Relaxed structures from a DFT study of CO adsorbed on Rh(111) precovered with 4.0 O per nm²

They can include metastable forms and reference structures, such as a clean host or a free molecule. Learned potentials proposed many of the starting structures, and made any amorphous part.

A slab (O4Rh64), relaxed in rev-vdW-DF2 with the first 32 atoms held:
68
Lattice="10.7803 0 0 -5.3901 9.336 0 0 0 22.5" pbc="T T F"
Rh 0 1.556 6
Rh 2.695 1.556 6
Rh 5.39 1.556 6
Rh 8.085 1.556 6
Rh -1.347 3.89 6
Rh 1.347 3.89 6
Rh 4.043 3.89 6
Rh 6.738 3.89 6
Rh -2.695 6.224 6
Rh 0 6.224 6
Rh 2.695 6.224 6
Rh 5.39 6.224 6
Rh -4.043 8.558 6
Rh -1.348 8.558 6
Rh 1.348 8.558 6
Rh 4.043 8.558 6
Rh 1.347 0.778 8.2
Rh 4.043 0.778 8.2
Rh 6.738 0.778 8.2
Rh 9.433 0.778 8.2
Rh 0 3.112 8.2
Rh 2.695 3.112 8.2
Rh 5.39 3.112 8.2
Rh 8.085 3.112 8.2
Rh -1.347 5.446 8.2
Rh 1.347 5.446 8.2
Rh 4.043 5.446 8.2
Rh 6.738 5.446 8.2
Rh -2.695 7.78 8.2
Rh 0 7.78 8.2
Rh 2.695 7.78 8.2
Rh 5.39 7.78 8.2
Rh 5.385 0.004 10.337
Rh 10.775 0.004 10.337
Rh 2.69 4.672 10.337
Rh 8.08 4.672 10.337
Rh 2.693 0 10.371
Rh 8.083 0 10.371
Rh -1.348 2.337 10.371
Rh 1.352 2.332 10.374
Rh 4.042 2.337 10.371
Rh 6.742 2.332 10.374
Rh -0.002 4.668 10.371
Rh 5.388 4.668 10.371
Rh -4.043 7.005 10.371
Rh -1.343 7 10.374
Rh 1.347 7.005 10.371
Rh 4.047 7 10.374
Rh 2.69 1.559 12.5
Rh 8.081 1.56 12.5
Rh -0.005 6.228 12.5
Rh 5.385 6.227 12.5
Rh -0.003 1.605 12.611
Rh 5.387 1.605 12.611
Rh -1.315 3.872 12.614
Rh 1.305 3.869 12.611
Rh 4.075 3.872 12.614
Rh 6.695 3.87 12.611
Rh -2.698 6.273 12.611
Rh 2.692 6.273 12.611
Rh -4.01 8.54 12.614
Rh -1.39 8.537 12.611
Rh 1.38 8.54 12.614
Rh 4 8.537 12.611
O 5.382 0.006 13.791
O 10.773 0.006 13.791
O 2.688 4.674 13.791
O 8.077 4.674 13.791

A slab (O4Rh64), relaxed in rev-vdW-DF2 with the first 32 atoms held:
68
Lattice="10.7803 0 0 -5.3901 9.336 0 0 0 22.5" pbc="T T F"
Rh 0 1.556 6
Rh 2.695 1.556 6
Rh 5.39 1.556 6
Rh 8.085 1.556 6
Rh -1.347 3.89 6
Rh 1.347 3.89 6
Rh 4.043 3.89 6
Rh 6.738 3.89 6
Rh -2.695 6.224 6
Rh 0 6.224 6
Rh 2.695 6.224 6
Rh 5.39 6.224 6
Rh -4.043 8.558 6
Rh -1.348 8.558 6
Rh 1.348 8.558 6
Rh 4.043 8.558 6
Rh 1.347 0.778 8.2
Rh 4.043 0.778 8.2
Rh 6.738 0.778 8.2
Rh 9.433 0.778 8.2
Rh 0 3.112 8.2
Rh 2.695 3.112 8.2
Rh 5.39 3.112 8.2
Rh 8.085 3.112 8.2
Rh -1.347 5.446 8.2
Rh 1.347 5.446 8.2
Rh 4.043 5.446 8.2
Rh 6.738 5.446 8.2
Rh -2.695 7.78 8.2
Rh 0 7.78 8.2
Rh 2.695 7.78 8.2
Rh 5.39 7.78 8.2
Rh 8.085 0.003 10.328
Rh 1.339 2.333 10.348
Rh 5.398 0.013 10.386
Rh -1.346 2.33 10.405
Rh 4.033 2.328 10.365
Rh 6.743 2.332 10.362
Rh -0.007 4.669 10.355
Rh 2.7 4.664 10.367
Rh 5.393 4.669 10.354
Rh 8.072 4.663 10.38
Rh -4.037 7.006 10.389
Rh -1.348 7.004 10.352
Rh 1.339 7.006 10.393
Rh 4.039 7.011 10.365
Rh -2.696 9.334 10.356
Rh 5.379 9.334 10.362
Rh 1.389 3.917 12.52
Rh 2.701 6.179 12.519
Rh 5.397 6.289 12.525
Rh -1.31 8.588 12.526
Rh 2.664 1.536 12.596
Rh 0.011 1.598 12.599
Rh 5.335 1.56 12.594
Rh 8.131 1.573 12.595
Rh -1.36 3.873 12.608
Rh 4.011 3.898 12.601
Rh 6.699 3.876 12.602
Rh -2.727 6.237 12.607
Rh 0.009 6.235 12.61
Rh -4.043 8.54 12.611
Rh 1.299 8.545 12.607
Rh 4.018 8.522 12.595
O 8.055 0 13.802
O 1.328 0.774 13.85
O 5.341 3.118 13.847
O -1.359 5.455 13.832

A slab (O4Rh64), relaxed in rev-vdW-DF2 with the first 32 atoms held:
68
Lattice="10.7803 0 0 -5.3901 9.336 0 0 0 22.5" pbc="T T F"
Rh 0 1.556 6
Rh 2.695 1.556 6
Rh 5.39 1.556 6
Rh 8.085 1.556 6
Rh -1.347 3.89 6
Rh 1.347 3.89 6
Rh 4.043 3.89 6
Rh 6.738 3.89 6
Rh -2.695 6.224 6
Rh 0 6.224 6
Rh 2.695 6.224 6
Rh 5.39 6.224 6
Rh -4.043 8.558 6
Rh -1.348 8.558 6
Rh 1.348 8.558 6
Rh 4.043 8.558 6
Rh 1.347 0.778 8.2
Rh 4.043 0.778 8.2
Rh 6.738 0.778 8.2
Rh 9.433 0.778 8.2
Rh 0 3.112 8.2
Rh 2.695 3.112 8.2
Rh 5.39 3.112 8.2
Rh 8.085 3.112 8.2
Rh -1.347 5.446 8.2
Rh 1.347 5.446 8.2
Rh 4.043 5.446 8.2
Rh 6.738 5.446 8.2
Rh -2.695 7.78 8.2
Rh 0 7.78 8.2
Rh 2.695 7.78 8.2
Rh 5.39 7.78 8.2
Rh -0.002 0.001 10.321
Rh 6.736 2.335 10.321
Rh 2.694 4.669 10.321
Rh -1.349 7.003 10.321
Rh 8.088 0.005 10.373
Rh 1.351 2.332 10.398
Rh 4.046 2.339 10.373
Rh 9.43 2.329 10.373
Rh -2.691 4.666 10.398
Rh 0.003 4.673 10.373
Rh 5.387 4.663 10.373
Rh -4.04 7.007 10.373
Rh 1.345 6.997 10.373
Rh 4.046 7 10.398
Rh -2.698 9.331 10.373
Rh 0.004 9.334 10.398
Rh 2.727 1.538 12.526
Rh -1.315 3.872 12.526
Rh 5.422 6.205 12.526
Rh 1.38 8.54 12.526
Rh -0.025 1.599 12.615
Rh 5.341 1.557 12.615
Rh 8.043 1.58 12.583
Rh 1.299 3.891 12.614
Rh 4.001 3.914 12.583
Rh 6.713 3.933 12.615
Rh -2.744 6.225 12.615
Rh -0.042 6.248 12.583
Rh 2.67 6.266 12.614
Rh -4.084 8.582 12.583
Rh -1.373 8.601 12.615
Rh 3.993 8.559 12.615
O 10.741 0.023 13.823
O 6.699 2.356 13.823
O 2.656 4.691 13.823
O -1.387 7.025 13.824

A slab (O4Rh64), relaxed in rev-vdW-DF2 with the first 32 atoms held:
68
Lattice="10.7803 0 0 -5.3901 9.336 0 0 0 22.5" pbc="T T F"
Rh 0 1.556 6
Rh 2.695 1.556 6
Rh 5.39 1.556 6
Rh 8.085 1.556 6
Rh -1.347 3.89 6
Rh 1.347 3.89 6
Rh 4.043 3.89 6
Rh 6.738 3.89 6
Rh -2.695 6.224 6
Rh 0 6.224 6
Rh 2.695 6.224 6
Rh 5.39 6.224 6
Rh -4.043 8.558 6
Rh -1.348 8.558 6
Rh 1.348 8.558 6
Rh 4.043 8.558 6
Rh 1.347 0.778 8.2
Rh 4.043 0.778 8.2
Rh 6.738 0.778 8.2
Rh 9.433 0.778 8.2
Rh 0 3.112 8.2
Rh 2.695 3.112 8.2
Rh 5.39 3.112 8.2
Rh 8.085 3.112 8.2
Rh -1.347 5.446 8.2
Rh 1.347 5.446 8.2
Rh 4.043 5.446 8.2
Rh 6.738 5.446 8.2
Rh -2.695 7.78 8.2
Rh 0 7.78 8.2
Rh 2.695 7.78 8.2
Rh 5.39 7.78 8.2
Rh 4.044 7.001 10.327
Rh 2.687 0.004 10.351
Rh 5.382 0.004 10.38
Rh 1.341 2.337 10.354
Rh 4.035 2.339 10.351
Rh 6.739 2.338 10.357
Rh 9.427 2.337 10.36
Rh -2.697 4.669 10.399
Rh -0.006 4.673 10.36
Rh 2.7 4.672 10.408
Rh 5.389 4.678 10.366
Rh -1.349 6.999 10.357
Rh 1.352 6.999 10.367
Rh 6.728 6.999 10.367
Rh 2.699 9.334 10.368
Rh 5.39 9.33 10.407
Rh 8.078 1.519 12.531
Rh 2.681 1.564 12.516
Rh 0.03 6.249 12.531
Rh 1.292 8.59 12.518
Rh -0.005 1.537 12.609
Rh 5.384 1.528 12.606
Rh -1.394 3.917 12.625
Rh 1.362 3.905 12.61
Rh 4.018 3.86 12.598
Rh 6.754 3.915 12.613
Rh -2.709 6.198 12.614
Rh 2.651 6.202 12.604
Rh 5.36 6.242 12.586
Rh -4.029 8.594 12.598
Rh -1.326 8.577 12.606
Rh 4.039 8.607 12.605
O -0.017 3.122 13.826
O 5.393 3.099 13.83
O 3.994 7.031 13.803
O -2.682 7.786 13.83

A slab (CO5Rh64), relaxed in rev-vdW-DF2 with the first 32 atoms held:
70
Lattice="10.7803 0 0 -5.3901 9.336 0 0 0 22.5" pbc="T T F"
Rh 0 1.556 6
Rh 2.695 1.556 6
Rh 5.39 1.556 6
Rh 8.085 1.556 6
Rh -1.347 3.89 6
Rh 1.347 3.89 6
Rh 4.043 3.89 6
Rh 6.738 3.89 6
Rh -2.695 6.224 6
Rh 0 6.224 6
Rh 2.695 6.224 6
Rh 5.39 6.224 6
Rh -4.043 8.558 6
Rh -1.348 8.558 6
Rh 1.348 8.558 6
Rh 4.043 8.558 6
Rh 1.347 0.778 8.2
Rh 4.043 0.778 8.2
Rh 6.738 0.778 8.2
Rh 9.433 0.778 8.2
Rh 0 3.112 8.2
Rh 2.695 3.112 8.2
Rh 5.39 3.112 8.2
Rh 8.085 3.112 8.2
Rh -1.347 5.446 8.2
Rh 1.347 5.446 8.2
Rh 4.043 5.446 8.2
Rh 6.738 5.446 8.2
Rh -2.695 7.78 8.2
Rh 0 7.78 8.2
Rh 2.695 7.78 8.2
Rh 5.39 7.78 8.2
Rh 5.386 0.001 10.335
Rh 10.776 0.001 10.324
Rh 0 4.676 10.329
Rh 2.691 4.674 10.341
Rh -1.343 2.338 10.371
Rh 1.346 2.347 10.4
Rh 4.041 2.337 10.371
Rh 6.741 2.321 10.351
Rh -2.695 4.674 10.38
Rh 5.385 4.671 10.368
Rh -4.045 7.005 10.361
Rh -1.331 7.003 10.368
Rh 1.346 6.996 10.399
Rh 4.035 7.009 10.364
Rh -2.694 9.335 10.379
Rh 2.691 9.333 10.381
Rh 2.696 1.557 12.503
Rh 8.075 1.613 12.509
Rh -0.015 1.538 12.587
Rh 5.389 1.597 12.603
Rh -1.355 3.845 12.594
Rh 4.048 3.856 12.597
Rh 6.735 3.867 12.604
Rh -0.032 6.212 12.579
Rh 5.404 6.209 12.589
Rh -2.719 6.259 12.593
Rh 2.72 6.278 12.605
Rh -1.387 8.531 12.608
Rh 1.374 8.543 12.614
Rh 4.005 8.534 12.614
Rh -4.023 8.566 12.613
Rh 1.339 3.85 12.726
O 5.38 0.004 13.791
O -0.122 4.71 13.848
O 2.799 4.734 13.828
O 5.379 9.319 13.819
C 6.723 5.452 13.992
O 6.723 5.449 15.176

A slab (CO5Rh64), relaxed in rev-vdW-DF2 with the first 32 atoms held:
70
Lattice="10.7803 0 0 -5.3901 9.336 0 0 0 22.5" pbc="T T F"
Rh 0 1.556 6
Rh 2.695 1.556 6
Rh 5.39 1.556 6
Rh 8.085 1.556 6
Rh -1.347 3.89 6
Rh 1.347 3.89 6
Rh 4.043 3.89 6
Rh 6.738 3.89 6
Rh -2.695 6.224 6
Rh 0 6.224 6
Rh 2.695 6.224 6
Rh 5.39 6.224 6
Rh -4.043 8.558 6
Rh -1.348 8.558 6
Rh 1.348 8.558 6
Rh 4.043 8.558 6
Rh 1.347 0.778 8.2
Rh 4.043 0.778 8.2
Rh 6.738 0.778 8.2
Rh 9.433 0.778 8.2
Rh 0 3.112 8.2
Rh 2.695 3.112 8.2
Rh 5.39 3.112 8.2
Rh 8.085 3.112 8.2
Rh -1.347 5.446 8.2
Rh 1.347 5.446 8.2
Rh 4.043 5.446 8.2
Rh 6.738 5.446 8.2
Rh -2.695 7.78 8.2
Rh 0 7.78 8.2
Rh 2.695 7.78 8.2
Rh 5.39 7.78 8.2
Rh 8.086 -0.001 10.35
Rh 1.347 2.336 10.326
Rh 2.686 0.002 10.367
Rh 5.395 0.004 10.387
Rh -1.339 2.348 10.383
Rh 4.033 2.336 10.363
Rh 6.736 2.335 10.353
Rh 0.006 4.665 10.36
Rh 2.704 4.667 10.406
Rh 5.383 4.677 10.361
Rh 8.069 4.665 10.366
Rh -1.351 7.002 10.354
Rh 1.339 6.995 10.38
Rh 4.04 7.001 10.366
Rh 6.736 6.996 10.382
Rh 5.384 9.332 10.396
Rh 8.126 1.588 12.523
Rh -4.027 8.526 12.515
Rh -1.338 8.624 12.524
Rh -0.047 1.544 12.606
Rh 2.671 1.52 12.597
Rh 5.392 1.531 12.608
Rh -1.4 3.892 12.592
Rh 1.391 3.902 12.594
Rh 4.053 3.913 12.592
Rh 6.71 3.854 12.589
Rh -2.696 6.237 12.597
Rh -0.037 6.205 12.598
Rh 2.665 6.211 12.61
Rh 1.309 8.573 12.605
Rh 4.03 8.582 12.606
Rh 5.422 6.247 12.697
O 1.318 2.331 13.806
O 2.664 7.8 13.837
O 5.373 3.089 13.851
O -1.377 5.441 13.855
C 5.427 6.285 14.539
O 5.433 6.309 15.69

A slab (CO5Rh64), relaxed in rev-vdW-DF2 with the first 32 atoms held:
70
Lattice="10.7803 0 0 -5.3901 9.336 0 0 0 22.5" pbc="T T F"
Rh 0 1.556 6
Rh 2.695 1.556 6
Rh 5.39 1.556 6
Rh 8.085 1.556 6
Rh -1.347 3.89 6
Rh 1.347 3.89 6
Rh 4.043 3.89 6
Rh 6.738 3.89 6
Rh -2.695 6.224 6
Rh 0 6.224 6
Rh 2.695 6.224 6
Rh 5.39 6.224 6
Rh -4.043 8.558 6
Rh -1.348 8.558 6
Rh 1.348 8.558 6
Rh 4.043 8.558 6
Rh 1.347 0.778 8.2
Rh 4.043 0.778 8.2
Rh 6.738 0.778 8.2
Rh 9.433 0.778 8.2
Rh 0 3.112 8.2
Rh 2.695 3.112 8.2
Rh 5.39 3.112 8.2
Rh 8.085 3.112 8.2
Rh -1.347 5.446 8.2
Rh 1.347 5.446 8.2
Rh 4.043 5.446 8.2
Rh 6.738 5.446 8.2
Rh -2.695 7.78 8.2
Rh 0 7.78 8.2
Rh 2.695 7.78 8.2
Rh 5.39 7.78 8.2
Rh 2.698 0 10.331
Rh 8.082 0 10.349
Rh -2.697 4.67 10.319
Rh 4.041 7.001 10.347
Rh 0.012 0.008 10.368
Rh 1.353 2.331 10.372
Rh 4.044 2.328 10.409
Rh 6.733 2.343 10.358
Rh 9.424 2.34 10.379
Rh -0.003 4.666 10.378
Rh 2.689 4.665 10.359
Rh 5.389 4.67 10.362
Rh -4.037 6.997 10.41
Rh -1.358 6.994 10.388
Rh 1.35 6.999 10.391
Rh -0.011 9.331 10.362
Rh -0.046 1.581 12.518
Rh 4.087 8.594 12.524
Rh 8.102 1.52 12.596
Rh 2.706 1.621 12.602
Rh 5.411 1.609 12.6
Rh -1.374 3.867 12.614
Rh 1.309 3.883 12.621
Rh 4.045 3.887 12.615
Rh 6.743 3.904 12.588
Rh -2.701 6.216 12.588
Rh 0.037 6.279 12.607
Rh 2.707 6.272 12.613
Rh 5.36 6.258 12.594
Rh -4.085 8.548 12.605
Rh -1.365 8.536 12.595
Rh 1.346 8.562 12.603
O 2.664 0.034 13.785
O 6.737 0.79 13.847
O 8.06 4.676 13.837
O 4.05 5.459 13.853
C 0.67 5.05 14.111
O 0.629 5.074 15.283

A slab (CO5Rh64), relaxed in rev-vdW-DF2 with the first 32 atoms held:
70
Lattice="10.7803 0 0 -5.3901 9.336 0 0 0 22.5" pbc="T T F"
Rh 0 1.556 6
Rh 2.695 1.556 6
Rh 5.39 1.556 6
Rh 8.085 1.556 6
Rh -1.347 3.89 6
Rh 1.347 3.89 6
Rh 4.043 3.89 6
Rh 6.738 3.89 6
Rh -2.695 6.224 6
Rh 0 6.224 6
Rh 2.695 6.224 6
Rh 5.39 6.224 6
Rh -4.043 8.558 6
Rh -1.348 8.558 6
Rh 1.348 8.558 6
Rh 4.043 8.558 6
Rh 1.347 0.778 8.2
Rh 4.043 0.778 8.2
Rh 6.738 0.778 8.2
Rh 9.433 0.778 8.2
Rh 0 3.112 8.2
Rh 2.695 3.112 8.2
Rh 5.39 3.112 8.2
Rh 8.085 3.112 8.2
Rh -1.347 5.446 8.2
Rh 1.347 5.446 8.2
Rh 4.043 5.446 8.2
Rh 6.738 5.446 8.2
Rh -2.695 7.78 8.2
Rh 0 7.78 8.2
Rh 2.695 7.78 8.2
Rh 5.39 7.78 8.2
Rh 1.341 2.341 10.348
Rh 2.694 9.333 10.325
Rh 5.4 0.011 10.386
Rh -1.346 2.33 10.403
Rh 4.029 2.333 10.366
Rh 6.743 2.333 10.36
Rh -0.002 4.672 10.354
Rh 2.697 4.669 10.378
Rh 5.388 4.672 10.353
Rh 8.071 4.663 10.378
Rh -1.345 7.003 10.351
Rh 1.347 7.004 10.41
Rh 4.029 7.002 10.379
Rh 6.734 7.004 10.391
Rh -2.696 9.332 10.353
Rh 5.377 9.331 10.363
Rh 1.378 3.901 12.515
Rh 5.415 6.289 12.528
Rh -1.313 8.591 12.526
Rh 2.663 1.53 12.595
Rh 0.01 1.595 12.599
Rh 5.341 1.558 12.591
Rh 8.13 1.579 12.592
Rh -1.363 3.871 12.605
Rh 4.019 3.866 12.592
Rh 6.699 3.877 12.602
Rh -2.725 6.232 12.605
Rh -0.023 6.235 12.605
Rh -4.041 8.539 12.61
Rh 4.023 8.538 12.584
Rh 1.294 8.555 12.602
Rh 2.705 6.18 12.698
O 8.055 0.013 13.798
O 1.327 0.772 13.85
O -1.375 5.443 13.844
O 5.355 3.106 13.853
C 2.681 6.112 14.542
O 2.661 6.075 15.693

A slab (CO5Rh64), relaxed in rev-vdW-DF2 with the first 32 atoms held:
70
Lattice="10.7803 0 0 -5.3901 9.336 0 0 0 22.5" pbc="T T F"
Rh 0 1.556 6
Rh 2.695 1.556 6
Rh 5.39 1.556 6
Rh 8.085 1.556 6
Rh -1.347 3.89 6
Rh 1.347 3.89 6
Rh 4.043 3.89 6
Rh 6.738 3.89 6
Rh -2.695 6.224 6
Rh 0 6.224 6
Rh 2.695 6.224 6
Rh 5.39 6.224 6
Rh -4.043 8.558 6
Rh -1.348 8.558 6
Rh 1.348 8.558 6
Rh 4.043 8.558 6
Rh 1.347 0.778 8.2
Rh 4.043 0.778 8.2
Rh 6.738 0.778 8.2
Rh 9.433 0.778 8.2
Rh 0 3.112 8.2
Rh 2.695 3.112 8.2
Rh 5.39 3.112 8.2
Rh 8.085 3.112 8.2
Rh -1.347 5.446 8.2
Rh 1.347 5.446 8.2
Rh 4.043 5.446 8.2
Rh 6.738 5.446 8.2
Rh -2.695 7.78 8.2
Rh 0 7.78 8.2
Rh 2.695 7.78 8.2
Rh 5.39 7.78 8.2
Rh 1.346 2.333 10.32
Rh 0.01 4.665 10.348
Rh 4.044 7.005 10.345
Rh 6.733 7.005 10.33
Rh 0.002 9.333 10.311
Rh 2.696 0.003 10.393
Rh -1.344 2.334 10.369
Rh 4.041 2.331 10.373
Rh 6.738 2.331 10.381
Rh -2.699 4.673 10.364
Rh 2.704 4.669 10.392
Rh 5.387 4.687 10.369
Rh -1.35 7.004 10.388
Rh 1.352 7.008 10.382
Rh 2.694 9.325 10.369
Rh 5.393 9.325 10.405
Rh 4.087 3.877 12.517
Rh -0.007 6.172 12.531
Rh -0.017 1.536 12.61
Rh 2.666 1.58 12.586
Rh 5.348 1.578 12.61
Rh 8.122 1.563 12.598
Rh -1.38 3.933 12.592
Rh 1.33 3.929 12.612
Rh 6.708 3.857 12.603
Rh -2.672 6.237 12.595
Rh 2.636 6.208 12.602
Rh -4.021 8.557 12.58
Rh -1.335 8.572 12.589
Rh 1.315 8.586 12.582
Rh 4.009 8.616 12.607
Rh 5.383 6.192 12.72
O 5.377 0.031 13.842
O 1.322 2.354 13.819
O -3.942 7.049 13.845
O 3.902 7.064 13.82
C 8.098 3.13 13.996
O 8.096 3.128 15.18

A slab (O4Rh64), relaxed in rev-vdW-DF2 with the first 32 atoms held:
68
Lattice="10.7803 0 0 -5.3901 9.336 0 0 0 22.5" pbc="T T F"
Rh 0 1.556 6
Rh 2.695 1.556 6
Rh 5.39 1.556 6
Rh 8.085 1.556 6
Rh -1.347 3.89 6
Rh 1.347 3.89 6
Rh 4.043 3.89 6
Rh 6.738 3.89 6
Rh -2.695 6.224 6
Rh 0 6.224 6
Rh 2.695 6.224 6
Rh 5.39 6.224 6
Rh -4.043 8.558 6
Rh -1.348 8.558 6
Rh 1.348 8.558 6
Rh 4.043 8.558 6
Rh 1.347 0.778 8.2
Rh 4.043 0.778 8.2
Rh 6.738 0.778 8.2
Rh 9.433 0.778 8.2
Rh 0 3.112 8.2
Rh 2.695 3.112 8.2
Rh 5.39 3.112 8.2
Rh 8.085 3.112 8.2
Rh -1.347 5.446 8.2
Rh 1.347 5.446 8.2
Rh 4.043 5.446 8.2
Rh 6.738 5.446 8.2
Rh -2.695 7.78 8.2
Rh 0 7.78 8.2
Rh 2.695 7.78 8.2
Rh 5.39 7.78 8.2
Rh 1.347 2.336 10.327
Rh 5.381 4.667 10.348
Rh 2.692 0.01 10.366
Rh 5.395 0.004 10.39
Rh 8.084 0.002 10.352
Rh 10.772 0.004 10.394
Rh -1.34 2.347 10.387
Rh 4.032 2.332 10.362
Rh 6.737 2.332 10.356
Rh 0.006 4.666 10.363
Rh 2.696 4.664 10.406
Rh 8.075 4.662 10.366
Rh -4.038 6.998 10.368
Rh -1.345 7.003 10.354
Rh 1.334 6.997 10.38
Rh 4.035 7.003 10.355
Rh 8.122 1.586 12.527
Rh 5.431 6.25 12.52
Rh -4.036 8.513 12.52
Rh -1.341 8.623 12.526
Rh -0.049 1.543 12.609
Rh 2.67 1.52 12.595
Rh 5.39 1.538 12.611
Rh -1.403 3.894 12.594
Rh 1.393 3.907 12.596
Rh 4.054 3.931 12.6
Rh 6.706 3.87 12.596
Rh -2.726 6.232 12.602
Rh -0.039 6.21 12.602
Rh 2.683 6.207 12.609
Rh 1.316 8.571 12.607
Rh 4.051 8.569 12.61
O 1.316 2.334 13.804
O -1.397 5.453 13.848
O 2.683 7.789 13.833
O 5.371 3.108 13.85
